Relaxed surfaces of TeSr3C4 (C2/m)

Miller indices refer to the conventional cell with roughly a = 8.3 Å, b = 4.3 Å, c = 10.5 Å, beta = 92.8°. A slab's termination, or an adsorbate's site, needn't be the most stable one. Unless it was free, the lattice is the bulk crystal's, which may come from another functional.

A (112) slab (16 C, 12 Sr and 4 Te atoms), relaxed in r2SCAN+rVV10:
32
Lattice="4.6637 0 0 -1.2731 13.1243 0 0 0 24.9435" pbc="T T F"
Te 2.154 2.19 7.577
Sr 3.189 12.901 7.725
C 0.59 11.107 7.842
C 1.653 10.455 7.991
Sr -0.207 4.507 8.102
C 2.315 6.253 8.156
C 1.245 6.909 8.176
Sr 3.754 8.668 8.152
Sr 1.159 10.745 10.793
C 0.262 4.081 10.914
C 3.261 8.973 10.925
Te -1.226 13.096 10.908
Sr 2.33 2.298 10.957
C 3.849 4.712 11.029
Sr 1.762 6.523 11.041
C -0.356 8.31 11.112
C 1.8 2.551 13.831
Sr -0.318 4.337 13.903
C 2.259 6.149 13.915
C 2.847 1.888 14.019
C 1.182 6.78 14.029
Sr 3.778 8.562 13.986
Te 1.397 10.889 14.036
Sr 0.285 0.115 14.15
Sr 2.354 2.193 16.792
C 0.199 3.951 16.768
C 3.793 4.607 16.788
Sr 1.651 6.353 16.841
C 4.455 0.405 16.953
C -0.419 12.878 17.102
Sr 1.646 11.084 17.218
Te -0.71 8.67 17.366

A (10-1) slab (16 C, 12 Sr and 4 Te atoms), relaxed in r2SCAN+rVV10:
32
Lattice="4.2609 0 0 0 13.0613 0 0 0 26.6543" pbc="T T F"
C 0 4.862 7.819
C 0 8.948 7.862
Te 0 0.055 8.241
Sr 2.13 10.663 8.331
Sr 2.13 2.465 8.417
Sr 2.13 6.566 8.365
C 0 4.202 8.887
C 0 8.317 8.947
C 2.13 2.214 11.085
C 2.13 6.231 11.06
Sr 0 0.021 11.62
Sr 0 4.07 11.642
Te 2.13 10.596 11.64
Sr 0 8.111 11.673
C 2.13 1.861 12.287
C 2.13 5.94 12.281
C 0 3.832 14.367
C 0 12.814 14.374
Sr 2.13 1.623 15.012
Sr 2.13 5.672 15.034
Te 0 8.158 15.014
Sr 2.13 10.643 14.981
C 0 3.479 15.569
C 0 12.524 15.594
C 2.13 10.437 17.708
C 2.13 1.491 17.767
Sr 0 3.228 18.238
Sr 0 8.091 18.323
Sr 0 12.188 18.289
Te 2.13 5.638 18.413
C 2.13 0.831 18.835
C 2.13 9.806 18.793
